Cr7Al2 (P-3m1)

This crystal was built from Fe7Al2 (P-3m1; itself a constructed crystal) by replacing Fe by Cr.

Our DFT code relaxed the cell in PBEsol, with our DFT code's soft PAW datasets, plane waves to 420 eV, Gaussian smearing of 0.1 eV. A copy was also relaxed with the hybrid HSE06 (our DFT code), the machine-learned potential PET-OMat-S and r2SCAN (our DFT code).

Computing times, on virtual CPUs of a shared AMD EPYC server
Method | k-points | One run
PBEsol (our DFT code) | 9×9×4 | 27 s on 1 CPU
r2SCAN (our DFT code) | 9×9×4 | 31 s on 1 CPU
OFR2 (VASP) | 9×9×4 | not given
HSE03 (our DFT code) | 9×9×4 | 44 s on 6 CPUs
HSE06 (our DFT code) | 9×9×4 | 41 s on 6 CPUs
PET-OMat-S | n/a | under 1 s on 1 CPU
PBEsol+DMFT (w2dynamics) | 12×12×6 | not given
One run is the wall time to compute the 9-atom cell from scratch, at fixed geometry with those k-points, plus any analysis of its bands, orbitals and charges, which differs between methods. DMFT's k-points and times are for primitive cells, which can have fewer atoms, and one run covers its bands and all the iterations of its loop.

The properties listed below are for a state with no moment on Cr. HSE06 tends to make a metal's bands too wide and its moments too large, so a GGA is often nearer to measurement. The density of states is a broadened average over interpolated bands, and can be 20% or more from the value at the Fermi level itself.

The crystal is trigonal, P-3m1 (No. 164), with a = 4.080 Å, c = 7.358 Å. Its sites are Al 2d (2/3, 1/3, 0.227); Cr 1a (0, 0, 0), 2c (0, 0, 0.348), 2d (1/3, 2/3, 0.112), 2d (1/3, 2/3, 0.422).

Property | Method and value
Formation energy (eV/atom) | PBEsol gives −0.020, HSE06 gives 0.752, PET-OMat-S gives −0.032, r2SCAN gives 0.155
Volume per atom (Å³) | PBEsol gives 11.78, HSE06 gives 11.75, PET-OMat-S gives 12.46, r2SCAN gives 11.94
Bulk modulus (GPa) | PBEsol gives 226, PET-OMat-S gives 101, r2SCAN gives 226
Density of states at E_F (states/eV per atom) | PBEsol gives 0.78, HSE06 gives 0.40, r2SCAN gives 0.70
Shear modulus (GPa) | PBEsol gives 102, PET-OMat-S gives 83, r2SCAN gives 108
Debye temperature from elasticity (K) | PBEsol gives 578, PET-OMat-S gives 519, r2SCAN gives 596
Highest phonon at Γ (cm⁻¹) | PBEsol gives 405, PET-OMat-S gives 377, r2SCAN gives 409

It has no band gap in PBEsol, and the states at the Fermi level are mainly Cr d. It has none in HSE03 or HSE06 either. Dynamical mean-field theory (PBEsol+DMFT in w2dynamics; U = 4.5 eV and J = 0.7 eV on Cr d) describes the paramagnet at 600 K. Such results depend on U and J. The paramagnet is a Fermi liquid. It has a mass enhancement of 1.3 and no large unscreened d moment.

At 0 K, PBEsol finds no imaginary vibration at the zone centre.